Relaxed surfaces of CaPb5 (P-3m1)

Miller indices refer to the conventional cell with roughly a = 7.0 Å, c = 8.6 Å. A slab's termination, or an adsorbate's site, needn't be the most stable one. Unless it was free, the lattice is the bulk crystal's, which may come from another functional.

A (0001) slab (4 Ca and 20 Pb atoms), relaxed in r2SCAN with the first 8 atoms held:
24
Lattice="6.9796 0 0 -3.4898 6.0445 0 0 0 29.4306" pbc="T T F"
Pb 0 2.001 13.247
Pb -1.757 5.044 13.247
Pb 1.757 5.044 13.247
Ca 3.49 2.015 13.302
Pb 0 0 16.129
Pb 3.49 0 16.129
Pb -1.745 3.022 16.129
Pb 1.745 3.022 16.129
Pb 0 0 7.518
Pb 3.49 0.072 7.521
Pb 1.808 2.986 7.521
Pb 5.172 2.986 7.521
Pb 1.745 1.008 10.255
Pb 5.234 1.008 10.255
Pb 3.49 4.029 10.255
Ca 0 4.03 10.439
Ca 0 4.03 18.884
Pb 1.649 0.952 19.109
Pb 5.33 0.952 19.109
Pb 3.49 4.14 19.109
Ca 3.49 2.015 21.805
Pb 0 2.122 21.865
Pb -1.652 4.984 21.865
Pb 1.652 4.984 21.865

A (0001) slab (4 Ca and 20 Pb atoms), relaxed in r2SCAN:
24
Lattice="6.9796 0 0 -3.4898 6.0445 0 0 0 29.4013" pbc="T T F"
Pb 0 1.96 7.501
Pb -1.793 5.065 7.501
Pb 1.793 5.065 7.501
Ca 3.49 2.015 7.644
Pb 0 0 10.19
Pb -1.7 3.048 10.332
Pb 1.7 3.048 10.332
Pb 0 5.993 10.332
Ca 0 4.03 13.247
Pb 1.694 0.978 13.272
Pb 5.286 0.978 13.272
Pb 3.49 4.089 13.272
Pb 0 1.956 16.129
Pb -1.796 5.067 16.129
Pb 1.796 5.067 16.129
Ca 3.49 2.015 16.155
Pb 3.49 0.052 19.07
Pb 1.79 2.996 19.07
Pb 5.19 2.996 19.07
Pb 0 0 19.211
Ca 0 4.03 21.757
Pb 1.697 0.98 21.9
Pb 5.282 0.98 21.9
Pb 3.49 4.085 21.9

A (10-11) slab (12 Ca and 60 Pb atoms), relaxed in r2SCAN:
72
Lattice="6.9796 0 0 0 21.054 0 0 0 29.8663" pbc="T T F"
Pb 3.49 0.048 7.684
Pb 0 0.215 7.748
Pb 1.842 2.875 8.393
Pb 5.138 2.875 8.393
Pb 1.87 13.595 8.491
Pb 5.11 13.595 8.491
Pb 0 5.89 9.109
Pb 3.49 16.342 9.138
Ca 3.49 5.851 9.319
Ca 0 16.415 9.406
Pb 1.666 8.7 9.86
Pb 5.314 8.7 9.86
Pb 1.754 19.34 9.933
Pb 5.226 19.34 9.933
Pb 3.49 11.696 10.606
Ca 0 11.585 10.749
Pb 0 1.229 10.815
Ca 3.49 1.134 10.975
Pb 1.657 4.125 11.574
Pb 5.322 4.125 11.574
Pb 1.745 14.503 11.656
Pb 5.235 14.503 11.656
Pb 0 7.135 12.246
Pb 3.49 17.302 12.321
Pb 3.49 7.209 12.395
Pb 0 17.512 12.563
Pb 1.729 10 13.276
Pb 5.25 10 13.276
Pb 1.8 20.425 13.274
Pb 5.18 20.425 13.274
Ca 0 2.368 14.112
Pb 3.49 2.355 14.125
Ca 3.49 12.932 14.147
Pb 0 12.905 14.213
Pb 1.788 5.301 14.88
Pb 5.192 5.301 14.88
Pb 1.788 15.868 14.986
Pb 5.192 15.868 14.986
Ca 3.49 8.237 15.719
Pb 0 8.264 15.653
Pb 3.49 18.813 15.741
Ca 0 18.801 15.755
Pb 1.8 0.744 16.592
Pb 5.18 0.744 16.592
Pb 1.729 11.169 16.59
Pb 5.25 11.169 16.59
Pb 0 3.657 17.304
Pb 3.49 3.867 17.545
Pb 3.49 13.96 17.471
Pb 0 14.033 17.62
Pb 1.745 6.666 18.21
Pb 5.235 6.666 18.21
Pb 1.657 17.043 18.293
Pb 5.322 17.043 18.293
Ca 3.49 20.035 18.892
Ca 0 9.583 19.117
Pb 0 19.939 19.051
Pb 3.49 9.473 19.261
Pb 1.754 1.829 19.933
Pb 5.226 1.829 19.933
Pb 1.666 12.469 20.006
Pb 5.314 12.469 20.006
Ca 0 4.753 20.46
Ca 3.49 15.318 20.547
Pb 3.49 4.826 20.728
Pb 0 15.278 20.757
Pb 1.87 7.574 21.375
Pb 5.11 7.574 21.375
Pb 1.842 18.294 21.474
Pb 5.138 18.294 21.474
Pb 0 20.954 22.118
Pb 3.49 0.067 22.183

A (01-11) slab (6 Ca and 30 Pb atoms), relaxed in r2SCAN with the first 12 atoms held:
36
Lattice="6.9796 0 0 -3.4898 10.527 0 0 0 27.4192" pbc="T T F"
Pb 1.745 1.735 12.46
Pb 5.235 1.735 12.46
Pb 1.757 5.255 12.46
Pb 5.223 5.255 12.46
Pb -1.757 8.743 12.459
Pb 1.757 8.743 12.459
Ca 0 0 14.907
Pb 0 3.471 14.934
Pb 3.49 3.471 14.934
Pb 3.49 6.979 14.918
Pb 0 10.49 14.95
Ca 0 6.942 14.96
Pb 1.732 1.777 7.398
Pb 5.247 1.777 7.398
Pb -1.798 8.823 7.41
Pb 1.798 8.823 7.41
Pb 1.747 5.243 7.468
Pb 5.233 5.243 7.468
Pb 3.49 0.023 9.684
Pb 0 3.523 9.714
Pb 3.49 7.008 9.708
Pb 0 0.029 9.767
Ca 0 7.075 10.004
Ca 3.49 3.478 10.065
Pb 1.744 1.7 17.473
Pb 5.236 1.7 17.473
Pb -1.69 8.697 17.526
Pb 1.69 8.697 17.526
Pb -1.696 5.278 17.561
Pb 1.696 5.278 17.561
Pb 0 3.453 19.79
Ca 3.49 3.5 19.786
Ca 3.49 10.424 19.803
Pb 0 10.484 19.781
Pb 0 7.017 19.949
Pb 3.49 6.993 19.855
